Relaxed structures: Cmcm ZrTe5(021) on F-43m BAs(110)

2 cells of ZrTe5(021) on 8 of BAs(110), with [100] along [1-1-1]; the film is strained by +4.3% and −0.9% in the plane and −1.2% along its normal. The learned potential PET-MAD placed the film on the substrate, for up to three pairs of terminations. DFT then relaxed up to 6 Å on each side of the interface, with the rest of the substrate held and the rest of the film rigid, and the same atoms of each slab alone.

The interface (112 As, 112 B, 40 Te and 8 Zr atoms), relaxed in r2SCAN+rVV10:
272
Lattice="6.7606 4.7805 0 -6.7606 14.3414 0 0 0 50.4" pbc="T T F"
As -0.004 1.116 7.169
As -0.004 5.897 7.169
As 3.377 5.897 7.169
As -3.384 10.677 7.169
As -0.004 10.677 7.169
As 3.377 10.677 7.169
As -3.384 15.458 7.169
As -0.004 15.458 7.169
B 1.687 2.119 7.696
B -1.693 6.899 7.696
B 1.687 6.899 7.696
B 5.068 6.899 7.696
B -5.073 11.68 7.696
B -1.693 11.68 7.696
B 1.687 11.68 7.696
B -1.693 16.46 7.696
As -1.69 3.611 9.011
As 1.69 3.611 9.011
As 5.07 3.611 9.011
B -0.001 4.776 8.995
B 3.379 4.776 8.995
As -1.69 8.392 9.011
As 1.69 8.392 9.011
B -3.381 9.556 8.995
B -0.001 9.556 8.995
B 3.379 9.556 8.995
As -5.071 13.172 9.011
As -1.69 13.172 9.011
As 1.69 13.172 9.011
B -3.381 14.337 8.995
B -0.001 14.337 8.995
B -0.001 19.117 8.995
As 0.003 1.188 10.697
B 1.693 2.383 10.713
As 0.003 5.969 10.697
As 3.383 5.969 10.697
B -1.688 7.164 10.713
B 1.693 7.164 10.713
B 5.073 7.164 10.713
As -3.378 10.749 10.697
As 0.003 10.749 10.697
As 3.383 10.749 10.697
B -5.068 11.944 10.713
B -1.688 11.944 10.713
B 1.693 11.944 10.713
As -3.378 15.53 10.697
As 0.003 15.53 10.697
B -1.688 16.725 10.713
B 0 0 12.389
As -1.69 3.585 12.389
As 1.69 3.585 12.389
As 5.07 3.585 12.389
B 0 4.78 12.389
B 3.38 4.78 12.389
As -1.69 8.366 12.389
As 1.69 8.366 12.389
B -3.38 9.561 12.389
B 0 9.561 12.389
B 3.38 9.561 12.389
As -5.07 13.146 12.389
As -1.69 13.146 12.389
As 1.69 13.146 12.389
B -3.38 14.341 12.389
B 0 14.341 12.389
As 0 1.195 14.079
B 1.69 2.39 14.079
As 0 5.976 14.079
As 3.38 5.976 14.079
B -1.69 7.171 14.079
B 1.69 7.171 14.079
B 5.07 7.171 14.079
As -3.38 10.756 14.079
As 0 10.756 14.079
As 3.38 10.756 14.079
B -5.07 11.951 14.079
B -1.69 11.951 14.079
B 1.69 11.951 14.079
As -3.38 15.537 14.079
As 0 15.537 14.079
B -1.69 16.732 14.079
B 0 0 15.769
As -1.69 3.585 15.769
As 1.69 3.585 15.769
As 5.07 3.585 15.769
B 0 4.78 15.769
B 3.38 4.78 15.769
As -1.69 8.366 15.769
As 1.69 8.366 15.769
B -3.38 9.561 15.769
B 0 9.561 15.769
B 3.38 9.561 15.769
As -5.07 13.146 15.769
As -1.69 13.146 15.769
As 1.69 13.146 15.769
B -3.38 14.341 15.769
B 0 14.341 15.769
As 0 1.195 17.459
B 1.69 2.39 17.459
As 0 5.976 17.459
As 3.38 5.976 17.459
B -1.69 7.171 17.459
B 1.69 7.171 17.459
B 5.07 7.171 17.459
As -3.38 10.756 17.459
As 0 10.756 17.459
As 3.38 10.756 17.459
B -5.07 11.951 17.459
B -1.69 11.951 17.459
B 1.69 11.951 17.459
As -3.38 15.537 17.459
As 0 15.537 17.459
B -1.69 16.732 17.459
B 0 0 19.149
As -1.69 3.585 19.149
As 1.69 3.585 19.149
As 5.07 3.585 19.149
B 0 4.78 19.149
B 3.38 4.78 19.149
As -1.69 8.366 19.149
As 1.69 8.366 19.149
B -3.38 9.561 19.149
B 0 9.561 19.149
B 3.38 9.561 19.149
As -5.07 13.146 19.149
As -1.69 13.146 19.149
As 1.69 13.146 19.149
B -3.38 14.341 19.149
B 0 14.341 19.149
As 0 1.195 20.839
B 1.69 2.39 20.839
As 0 5.976 20.839
As 3.38 5.976 20.839
B -1.69 7.171 20.839
B 1.69 7.171 20.839
B 5.07 7.171 20.839
As -3.38 10.756 20.839
As 0 10.756 20.839
As 3.38 10.756 20.839
B -5.07 11.951 20.839
B -1.69 11.951 20.839
B 1.69 11.951 20.839
As -3.38 15.537 20.839
As 0 15.537 20.839
B -1.69 16.732 20.839
B 0 0 22.53
As -1.69 3.585 22.53
As 1.69 3.585 22.53
As 5.07 3.585 22.53
B 0 4.78 22.53
B 3.38 4.78 22.53
As -1.69 8.366 22.53
As 1.69 8.366 22.53
B -3.38 9.561 22.53
B 0 9.561 22.53
B 3.38 9.561 22.53
As -5.07 13.146 22.53
As -1.69 13.146 22.53
As 1.69 13.146 22.53
B -3.38 14.341 22.53
B 0 14.341 22.53
As 0 1.195 24.22
B 1.69 2.39 24.22
As 0 5.976 24.22
As 3.38 5.976 24.22
B -1.69 7.171 24.22
B 1.69 7.171 24.22
B 5.07 7.171 24.22
As -3.38 10.756 24.22
As 0 10.756 24.22
As 3.38 10.756 24.22
B -5.07 11.951 24.22
B -1.69 11.951 24.22
B 1.69 11.951 24.22
As -3.38 15.537 24.22
As 0 15.537 24.22
B -1.69 16.732 24.22
As 1.692 3.589 25.902
B -0.003 4.778 25.907
B 3.383 4.773 25.91
As -1.691 8.364 25.899
As 1.692 8.361 25.924
As 5.071 8.354 25.922
B -3.384 9.54 25.867
B 3.381 9.547 25.901
B 0.003 9.555 25.924
As 1.681 13.149 25.905
As -5.077 13.154 25.893
As -1.683 13.152 25.893
B -3.373 14.344 25.919
B -0.008 14.351 25.926
As -1.687 17.915 25.934
B -0.008 19.112 25.893
As -3.37 10.768 27.487
B -1.687 11.933 27.538
As 0.009 1.171 27.573
B 1.689 2.35 27.553
As -0.015 6.048 27.593
As 3.362 5.992 27.626
B 5.081 7.147 27.622
B -1.716 7.217 27.606
B 1.692 7.207 27.649
As -0.007 10.745 27.635
As 3.381 10.776 27.592
B -5.067 11.931 27.553
B 1.682 11.92 27.587
As -3.354 15.539 27.631
As -0.007 15.523 27.656
B -1.688 16.764 27.676
B -0.072 4.557 28.904
B 3.327 9.29 28.94
B 3.438 4.493 28.986
B -3.371 9.608 29.144
As -5.011 13.139 29.198
As 1.731 13.191 29.195
As 1.629 3.538 29.268
B -0.035 9.486 29.273
As -1.724 13.009 29.263
B -0.041 14.206 29.327
B -3.323 14.274 29.275
B -6.694 14.36 29.291
As -1.726 8.314 29.369
As 5.049 8.31 29.421
As 1.671 8.282 29.507
As -1.643 17.909 29.521
Te -3.761 11.077 30.838
Te 0.532 1.447 30.961
Te -3.266 15.256 31.315
Te -0.137 15.072 31.396
Te -0.408 10.498 31.478
Te 2.77 12.421 31.677
Te 0.815 4.654 32.966
Te 4.153 7.018 32.956
Te -1.166 7.506 33.406
Te 2.032 9.943 33.381
Zr -2.806 9.985 33.406
Zr 0.483 12.663 33.44
Te -2.428 13.018 33.821
Te 5.588 5.037 34.232
Te 2.187 2.667 34.314
Te 1.237 15.354 34.479
Zr -0.652 3.1 35.069
Zr 2.742 5.484 35.078
Te -2.34 5.545 35.211
Te 1.074 7.928 35.319
Te -1.083 11.141 35.469
Te 2.534 13.205 35.571
Te 0.477 5.147 36.995
Te 3.857 7.537 36.995
Te -3.74 15.596 37.485
Te -0.36 17.986 37.485
Te 0.148 1.827 37.641
Te 3.529 4.217 37.641
Te -4.048 12.413 38.132
Te -0.668 14.803 38.132
Te -2.612 6.653 39.344
Te 0.769 9.043 39.344
Te -1.253 11.957 39.923
Te 2.127 14.347 39.923
Zr -2.945 14.432 40.083
Zr 0.436 16.823 40.083
Te -1.232 4.681 40.69
Te 2.149 7.072 40.69
Te -5.8 14.899 40.849
Te -2.42 17.289 40.849
Zr -0.703 7.542 41.441
Zr 2.677 9.932 41.441
Te -2.363 9.935 41.74
Te 1.018 12.326 41.74
Te -4.432 12.941 42.21
Te -1.052 15.331 42.21
Te -2.895 7.092 43.354
Te 0.485 9.483 43.354

The strained slab of Cmcm ZrTe5(021) alone (40 Te and 8 Zr atoms), relaxed in r2SCAN+rVV10:
48
Lattice="6.7606 4.7805 0 -6.7606 14.3414 0 0 0 25.6" pbc="T T F"
Te -3.824 11.335 6.775
Te -0.444 13.725 6.775
Te -3.343 14.142 7.145
Te 0.037 16.532 7.146
Te -0.783 10.519 7.198
Te 2.598 12.909 7.198
Te 0.801 4.629 8.35
Te 4.182 7.019 8.35
Te -1.263 7.589 8.886
Te 2.117 9.98 8.886
Zr -2.933 10.031 9.291
Zr 0.448 12.422 9.291
Te 2.201 2.642 9.633
Te 5.581 5.032 9.633
Te -2.387 12.867 9.975
Te 0.993 15.257 9.975
Zr -0.645 3.076 10.447
Zr 2.736 5.467 10.447
Te -2.312 5.507 10.666
Te 1.068 7.897 10.665
Te -0.971 10.844 11.369
Te 2.409 13.234 11.369
Te 0.42 5.159 12.394
Te 3.801 7.549 12.394
Te -3.797 15.607 12.883
Te -0.417 17.998 12.883
Te 0.092 1.839 13.04
Te 3.472 4.229 13.04
Te -4.104 12.424 13.531
Te -0.724 14.814 13.531
Te -2.668 6.664 14.743
Te 0.712 9.055 14.743
Te -1.309 11.968 15.322
Te 2.071 14.359 15.322
Zr -3.001 14.444 15.481
Zr 0.379 16.834 15.481
Te -1.288 4.693 16.089
Te 2.092 7.083 16.089
Te -5.857 14.911 16.248
Te -2.476 17.301 16.248
Zr -0.76 7.554 16.84
Zr 2.621 9.944 16.84
Te -2.419 9.947 17.138
Te 0.961 12.337 17.138
Te -4.489 12.953 17.609
Te -1.108 15.343 17.609
Te -2.952 7.104 18.752
Te 0.428 9.494 18.752

The interface (112 As, 112 B, 40 Te and 8 Zr atoms), relaxed in r2SCAN+rVV10:
272
Lattice="6.7606 4.7805 0 -6.7606 14.3414 0 0 0 50.4" pbc="T T F"
As -0.004 1.116 7.099
As -0.004 5.897 7.099
As 3.377 5.897 7.099
As -3.384 10.677 7.099
As -0.004 10.677 7.099
As 3.377 10.677 7.099
As -3.384 15.458 7.099
As -0.004 15.458 7.099
B 1.687 2.119 7.626
B -1.693 6.899 7.626
B 1.687 6.899 7.626
B 5.068 6.899 7.626
B -5.073 11.68 7.626
B -1.693 11.68 7.626
B 1.687 11.68 7.626
B -1.693 16.46 7.626
As -1.69 3.611 8.941
As 1.69 3.611 8.941
As 5.07 3.611 8.941
B -0.001 4.776 8.925
B 3.379 4.776 8.925
As -1.69 8.392 8.941
As 1.69 8.392 8.941
B -3.381 9.556 8.925
B -0.001 9.556 8.925
B 3.379 9.556 8.925
As -5.071 13.172 8.941
As -1.69 13.172 8.941
As 1.69 13.172 8.941
B -3.381 14.337 8.925
B -0.001 14.337 8.925
B -0.001 19.117 8.925
As 0.003 1.188 10.627
B 1.693 2.383 10.643
As 0.003 5.969 10.627
As 3.383 5.969 10.627
B -1.688 7.164 10.643
B 1.693 7.164 10.643
B 5.073 7.164 10.643
As -3.378 10.749 10.627
As 0.003 10.749 10.627
As 3.383 10.749 10.627
B -5.068 11.944 10.643
B -1.688 11.944 10.643
B 1.693 11.944 10.643
As -3.378 15.53 10.627
As 0.003 15.53 10.627
B -1.688 16.725 10.643
B 0 0 12.319
As -1.69 3.585 12.319
As 1.69 3.585 12.319
As 5.07 3.585 12.319
B 0 4.78 12.319
B 3.38 4.78 12.319
As -1.69 8.366 12.319
As 1.69 8.366 12.319
B -3.38 9.561 12.319
B 0 9.561 12.319
B 3.38 9.561 12.319
As -5.07 13.146 12.319
As -1.69 13.146 12.319
As 1.69 13.146 12.319
B -3.38 14.341 12.319
B 0 14.341 12.319
As 0 1.195 14.009
B 1.69 2.39 14.009
As 0 5.976 14.009
As 3.38 5.976 14.009
B -1.69 7.171 14.009
B 1.69 7.171 14.009
B 5.07 7.171 14.009
As -3.38 10.756 14.009
As 0 10.756 14.009
As 3.38 10.756 14.009
B -5.07 11.951 14.009
B -1.69 11.951 14.009
B 1.69 11.951 14.009
As -3.38 15.537 14.009
As 0 15.537 14.009
B -1.69 16.732 14.009
B 0 0 15.699
As -1.69 3.585 15.699
As 1.69 3.585 15.699
As 5.07 3.585 15.699
B 0 4.78 15.699
B 3.38 4.78 15.699
As -1.69 8.366 15.699
As 1.69 8.366 15.699
B -3.38 9.561 15.699
B 0 9.561 15.699
B 3.38 9.561 15.699
As -5.07 13.146 15.699
As -1.69 13.146 15.699
As 1.69 13.146 15.699
B -3.38 14.341 15.699
B 0 14.341 15.699
As 0 1.195 17.389
B 1.69 2.39 17.389
As 0 5.976 17.389
As 3.38 5.976 17.389
B -1.69 7.171 17.389
B 1.69 7.171 17.389
B 5.07 7.171 17.389
As -3.38 10.756 17.389
As 0 10.756 17.389
As 3.38 10.756 17.389
B -5.07 11.951 17.389
B -1.69 11.951 17.389
B 1.69 11.951 17.389
As -3.38 15.537 17.389
As 0 15.537 17.389
B -1.69 16.732 17.389
B 0 0 19.079
As -1.69 3.585 19.079
As 1.69 3.585 19.079
As 5.07 3.585 19.079
B 0 4.78 19.079
B 3.38 4.78 19.079
As -1.69 8.366 19.079
As 1.69 8.366 19.079
B -3.38 9.561 19.079
B 0 9.561 19.079
B 3.38 9.561 19.079
As -5.07 13.146 19.079
As -1.69 13.146 19.079
As 1.69 13.146 19.079
B -3.38 14.341 19.079
B 0 14.341 19.079
As 0 1.195 20.77
B 1.69 2.39 20.77
As 0 5.976 20.77
As 3.38 5.976 20.77
B -1.69 7.171 20.77
B 1.69 7.171 20.77
B 5.07 7.171 20.77
As -3.38 10.756 20.77
As 0 10.756 20.77
As 3.38 10.756 20.77
B -5.07 11.951 20.77
B -1.69 11.951 20.77
B 1.69 11.951 20.77
As -3.38 15.537 20.77
As 0 15.537 20.77
B -1.69 16.732 20.77
B 0 0 22.46
As -1.69 3.585 22.46
As 1.69 3.585 22.46
As 5.07 3.585 22.46
B 0 4.78 22.46
B 3.38 4.78 22.46
As -1.69 8.366 22.46
As 1.69 8.366 22.46
B -3.38 9.561 22.46
B 0 9.561 22.46
B 3.38 9.561 22.46
As -5.07 13.146 22.46
As -1.69 13.146 22.46
As 1.69 13.146 22.46
B -3.38 14.341 22.46
B 0 14.341 22.46
As 0 1.195 24.15
B 1.69 2.39 24.15
As 0 5.976 24.15
As 3.38 5.976 24.15
B -1.69 7.171 24.15
B 1.69 7.171 24.15
B 5.07 7.171 24.15
As -3.38 10.756 24.15
As 0 10.756 24.15
As 3.38 10.756 24.15
B -5.07 11.951 24.15
B -1.69 11.951 24.15
B 1.69 11.951 24.15
As -3.38 15.537 24.15
As 0 15.537 24.15
B -1.69 16.732 24.15
As 1.691 3.58 25.846
As 5.068 3.585 25.843
B -0.001 4.771 25.831
B 3.379 4.772 25.824
As 1.694 8.368 25.834
As 5.069 8.364 25.847
B -3.383 9.545 25.827
B -0.002 9.547 25.829
As -5.07 13.141 25.839
As -1.691 13.142 25.833
B -3.378 14.331 25.822
B 0.001 14.329 25.828
B 0.002 19.107 25.818
As -1.693 8.351 25.858
B 3.385 9.565 25.855
As 1.694 13.132 25.855
As 0.003 1.213 27.504
B 1.695 2.376 27.527
As 3.398 5.993 27.527
B 1.694 7.153 27.504
B 5.092 7.171 27.527
As -3.39 10.779 27.518
As -0.005 10.789 27.52
B -5.078 11.947 27.527
B -1.704 11.947 27.507
As -3.376 15.558 27.52
As -0.014 15.569 27.522
B -1.696 16.743 27.538
As 0 5.977 27.551
B -1.69 7.159 27.562
As 3.389 10.735 27.589
B 1.705 11.941 27.562
B -3.386 14.051 28.824
B -0.029 14.07 28.831
B -0.011 18.849 28.827
B 0.021 4.46 28.88
B 3.387 4.495 28.858
B -3.407 9.301 28.855
B -0.067 9.359 28.91
As 1.682 8.386 29.182
B 3.48 9.46 29.234
As -1.707 13.031 29.336
As -5.084 13.076 29.341
As 1.717 3.451 29.368
As 5.12 8.193 29.373
As -1.711 8.316 29.386
As 1.658 13.098 29.375
As -1.682 17.843 29.394
Te 1.588 6.726 31.234
Te 3.53 10.512 31.285
Te 0.728 10.725 32.571
Te -4.409 11.587 32.591
Te -1.055 14.119 32.552
Te -2.576 8.65 33.028
Zr -0.886 6.217 33.183
Zr 2.446 8.547 33.317
Te -1.39 3.346 33.81
Te -5.834 13.639 33.75
Te -2.47 16.046 33.898
Te 1.826 5.724 34.369
Te -1.313 10.703 34.613
Zr -3.001 13.187 34.638
Zr 0.395 15.611 34.67
Te 1.97 13.164 34.939
Te 0.382 7.925 35.26
Te 4.051 10.082 35.285
Te -0.659 13.447 36.522
Te -4.086 11.266 36.637
Te 0.089 0.585 37.115
Te 3.469 2.975 37.115
Te -3.8 14.354 37.272
Te -0.42 16.744 37.272
Te 0.409 3.886 37.754
Te 3.79 6.276 37.754
Te -0.959 9.519 38.764
Te 2.421 11.909 38.764
Te 1.063 6.604 39.464
Te 4.444 8.995 39.464
Zr -0.651 1.781 39.709
Zr 2.729 4.171 39.709
Te -2.379 11.542 40.098
Te 1.001 13.932 40.098
Te -4.566 15.683 40.508
Te -1.185 18.074 40.508
Zr -2.945 8.736 40.843
Zr 0.436 11.126 40.843
Te -1.254 6.283 41.229
Te 2.126 8.674 41.229
Te 0.802 3.326 41.812
Te 4.183 5.717 41.812
Te -0.821 9.279 42.929
Te 2.559 11.669 42.929
Te -3.369 12.898 42.917
Te 0.012 15.288 42.917
Te -3.892 10.103 43.335
Te -0.512 12.493 43.335

The strained slab of Cmcm ZrTe5(021) alone (40 Te and 8 Zr atoms), relaxed in r2SCAN+rVV10:
48
Lattice="6.7606 4.7805 0 -6.7606 14.3414 0 0 0 25.6" pbc="T T F"
Te 0.461 8.046 6.783
Te 3.84 10.439 6.783
Te -4.55 11.612 7.926
Te -1.17 14.003 7.926
Te -2.453 8.57 8.372
Te 0.929 10.961 8.371
Zr -0.789 6.182 8.716
Zr 2.591 8.572 8.716
Te -5.916 13.553 9.308
Te -2.536 15.943 9.308
Te -1.328 3.328 9.548
Te 2.051 5.72 9.554
Zr -3.058 13.093 10.053
Zr 0.322 15.483 10.053
Te -1.363 10.649 10.17
Te 2.016 13.039 10.172
Te 0.657 7.732 10.822
Te 4.04 10.117 10.823
Te -4.128 11.018 11.959
Te -0.747 13.408 11.959
Te 0.073 0.445 12.549
Te 3.453 2.835 12.549
Te -3.816 14.214 12.706
Te -0.435 16.604 12.706
Te 0.394 3.746 13.188
Te 3.774 6.136 13.188
Te -0.975 9.379 14.198
Te 2.405 11.769 14.198
Te 1.048 6.465 14.898
Te 4.428 8.855 14.898
Zr -0.667 1.641 15.143
Zr 2.713 4.032 15.143
Te -2.395 11.403 15.532
Te 0.985 13.793 15.532
Te -4.581 15.544 15.942
Te -1.201 17.934 15.942
Zr -2.96 8.596 16.277
Zr 0.42 10.986 16.277
Te -1.269 6.144 16.663
Te 2.111 8.534 16.663
Te 0.787 3.187 17.246
Te 4.167 5.577 17.246
Te -0.837 9.14 18.363
Te 2.544 11.53 18.363
Te -3.384 12.758 18.351
Te -0.004 15.148 18.351
Te -3.908 9.963 18.769
Te -0.527 12.353 18.769
